Relaxed surfaces of PdS2 (Pbca)

Miller indices refer to the conventional cell with roughly a = 5.5 Å, b = 5.5 Å, c = 7.5 Å. A slab's termination, or an adsorbate's site, needn't be the most stable one. Unless it was free, the lattice is the bulk crystal's, which may come from another functional.

A (001) slab (4 Pd and 8 S atoms), relaxed in RPBE:
12
Lattice="5.4222 0 0 0 5.4979 0 0 0 19.2806" pbc="T T F"
S 0.544 0.594 5.89
S 2.167 3.343 5.89
Pd 2.711 0 6.574
Pd 0 2.749 6.574
S 3.255 2.155 7.258
S 4.878 4.904 7.258
S 0.544 2.155 12.022
S 2.167 4.904 12.022
Pd 0 0 12.707
Pd 2.711 2.749 12.707
S 3.255 0.594 13.391
S 4.878 3.343 13.391

A (001) slab with H added as an adsorbate (1 H, 4 Pd and 8 S atoms, net moment 1 μB), relaxed in RPBE with the first 6 atoms held:
13
Lattice="5.4222 0 0 0 5.4979 0 0 0 19.2806" pbc="T T F"
S 0.544 0.594 4.64
S 2.167 3.343 4.64
Pd 2.711 0 5.324
Pd 0 2.749 5.324
S 3.255 2.155 6.008
S 4.878 4.904 6.008
S 0.193 2.023 10.37
S 1.581 4.983 10.78
Pd 2.106 2.834 11.427
Pd 4.852 0.123 11.468
S 2.68 0.734 12.095
S 4.111 3.603 12.595
H 3.432 4.191 13.619

A (001) slab with H added as an adsorbate (1 H, 4 Pd and 8 S atoms), relaxed in RPBE with the first 6 atoms held:
13
Lattice="5.4222 0 0 0 5.4979 0 0 0 19.2806" pbc="T T F"
S 0.544 0.594 4.64
S 2.167 3.343 4.64
Pd 2.711 0 5.324
Pd 0 2.749 5.324
S 3.255 2.155 6.008
S 4.878 4.904 6.008
S 0.814 2.02 10.633
S 2.48 4.85 10.596
Pd 0.283 5.359 11.332
Pd 2.986 2.636 11.414
S 5.205 3.207 12.043
S 3.529 0.414 12.061
H 2.667 3.105 12.905

A (001) slab with H added as an adsorbate (1 H, 4 Pd and 8 S atoms), relaxed in RPBE with the first 6 atoms held:
13
Lattice="5.4222 0 0 0 5.4979 0 0 0 19.2806" pbc="T T F"
S 0.544 0.594 4.64
S 2.167 3.343 4.64
Pd 2.711 0 5.324
Pd 0 2.749 5.324
S 3.255 2.155 6.008
S 4.878 4.904 6.008
H 3.481 3.916 9.992
S 0.133 0.72 10.818
S 3.888 3.418 11.208
Pd 3.293 1.251 11.583
Pd 0.618 4.065 11.632
S 1.1 1.842 12.286
S 2.766 4.645 12.477

A (001) slab with CO added as an adsorbate (1 C, 1 O, 8 Pd and 16 S atoms), relaxed in r2SCAN with the first 12 atoms held:
26
Lattice="5.4222 5.4979 0 -5.4222 5.4979 0 0 0 19.245" pbc="T T F"
S 0.558 2.146 5.746
S -3.269 4.895 5.746
S 2.153 4.895 5.746
S 0.558 7.644 5.746
Pd 2.701 2.752 6.421
Pd -5.412 5.501 6.421
Pd 0.01 5.501 6.421
Pd 2.701 8.25 6.421
S -0.557 3.349 7.041
S -2.154 6.098 7.041
S 3.268 6.098 7.041
S -0.557 8.847 7.041
S 0.555 0.615 9.711
S -3.267 3.364 9.715
S 2.15 3.369 9.706
S 0.557 6.115 9.707
Pd -0.01 2.77 10.335
Pd -2.701 5.519 10.331
Pd 2.722 5.518 10.335
Pd -0.011 8.267 10.332
S -0.557 4.914 11.008
S -2.153 7.66 10.994
S 3.269 7.661 11.016
S -0.557 10.409 11.014
C 2.241 3.563 14.061
O -2.439 8.466 14.664

A (001) slab (8 Pd and 16 S atoms), relaxed in HSE06+D4 with the first 12 atoms held:
24
Lattice="5.4222 5.4979 0 -5.4222 5.4979 0 0 0 19.245" pbc="T T F"
S 0.558 2.146 5.746
S -3.269 4.895 5.746
S 2.153 4.895 5.746
S 0.558 7.644 5.746
Pd 2.701 2.752 6.421
Pd -5.412 5.501 6.421
Pd 0.01 5.501 6.421
Pd 2.701 8.25 6.421
S -0.557 3.349 7.041
S -2.154 6.098 7.041
S 3.268 6.098 7.041
S -0.557 8.847 7.041
S 0.563 0.583 9.597
S -3.274 3.332 9.597
S 2.148 3.332 9.597
S 0.563 6.081 9.597
Pd -0.009 2.732 10.203
Pd -2.702 5.481 10.203
Pd 2.72 5.481 10.203
Pd -0.009 8.23 10.203
S -0.564 4.875 10.863
S -2.148 7.624 10.863
S 3.275 7.624 10.863
S -0.564 10.373 10.863

A (001) slab with CO added as an adsorbate (1 C, 1 O, 8 Pd and 16 S atoms), relaxed in HSE06+D4 with the first 12 atoms held:
26
Lattice="5.4222 5.4979 0 -5.4222 5.4979 0 0 0 19.245" pbc="T T F"
S 0.558 2.146 5.746
S -3.269 4.895 5.746
S 2.153 4.895 5.746
S 0.558 7.644 5.746
Pd 2.701 2.752 6.421
Pd -5.412 5.501 6.421
Pd 0.01 5.501 6.421
Pd 2.701 8.25 6.421
S -0.557 3.349 7.041
S -2.154 6.098 7.041
S 3.268 6.098 7.041
S -0.557 8.847 7.041
S 2.141 3.304 9.595
S 0.561 6.049 9.604
S -4.863 6.054 9.594
S 2.144 8.796 9.599
Pd -0.012 2.702 10.205
Pd -2.707 5.449 10.195
Pd 2.714 5.45 10.212
Pd -0.011 8.199 10.202
S -2.151 7.592 10.848
S -0.575 4.844 10.858
S 3.274 7.593 10.864
S -0.565 10.342 10.853
C 2.144 4.355 13.309
O 2.927 4.391 14.113

A (001) slab with O added as an adsorbate (1 O, 4 Pd and 8 S atoms), relaxed in RPBE with the first 6 atoms held:
13
Lattice="5.4222 0 0 0 5.4979 0 0 0 19.2806" pbc="T T F"
S 0.544 0.594 4.64
S 2.167 3.343 4.64
Pd 2.711 0 5.324
Pd 0 2.749 5.324
S 3.255 2.155 6.008
S 4.878 4.904 6.008
S 0.758 2.025 10.772
S 2.407 4.761 10.836
Pd 2.926 2.601 11.534
Pd 0.224 5.367 11.503
S 3.476 0.444 12.217
S 5.062 3.234 12.17
O 0.005 2.913 13.577

A (001) slab with CO added as an adsorbate (1 C, 1 O, 4 Pd and 8 S atoms), relaxed in RPBE with the first 6 atoms held:
14
Lattice="5.4222 0 0 0 5.4979 0 0 0 19.2806" pbc="T T F"
S 0.544 0.594 4.64
S 2.167 3.343 4.64
Pd 2.711 0 5.324
Pd 0 2.749 5.324
S 3.255 2.155 6.008
S 4.878 4.904 6.008
S 0.675 2.257 10.622
S 2.295 5.006 10.62
Pd 0.129 0.103 11.302
Pd 2.84 2.852 11.302
S 3.385 0.698 11.983
S 5.006 3.446 11.982
C 2.17 4.398 15.865
O 1.367 5.155 16.154

A (001) slab with N added as an adsorbate (1 N, 4 Pd and 8 S atoms, net moment 0.6 μB), relaxed in RPBE with the first 6 atoms held:
13
Lattice="5.4222 0 0 0 5.4979 0 0 0 19.2806" pbc="T T F"
S 0.544 0.594 4.64
S 2.167 3.343 4.64
Pd 2.711 0 5.324
Pd 0 2.749 5.324
S 3.255 2.155 6.008
S 4.878 4.904 6.008
S 1.422 2.374 10.521
S 3.133 4.986 10.693
Pd 0.944 0.193 11.3
Pd 3.494 2.793 11.524
S 4.17 0.652 12.083
S 0.871 3.566 12.368
N 4.871 3.299 12.894

A (001) slab with N added as an adsorbate (1 N, 4 Pd and 8 S atoms, net moment 1 μB), relaxed in RPBE with the first 6 atoms held:
13
Lattice="5.4222 0 0 0 5.4979 0 0 0 19.2806" pbc="T T F"
S 0.544 0.594 4.64
S 2.167 3.343 4.64
Pd 2.711 0 5.324
Pd 0 2.749 5.324
S 3.255 2.155 6.008
S 4.878 4.904 6.008
S 4.373 3.588 10.768
N 0.184 2.643 11.001
S 1.339 0.222 11.412
Pd 4.627 0.93 12.006
Pd 1.778 3.549 12.076
S 3.903 4.324 12.743
S 2.405 1.432 12.784
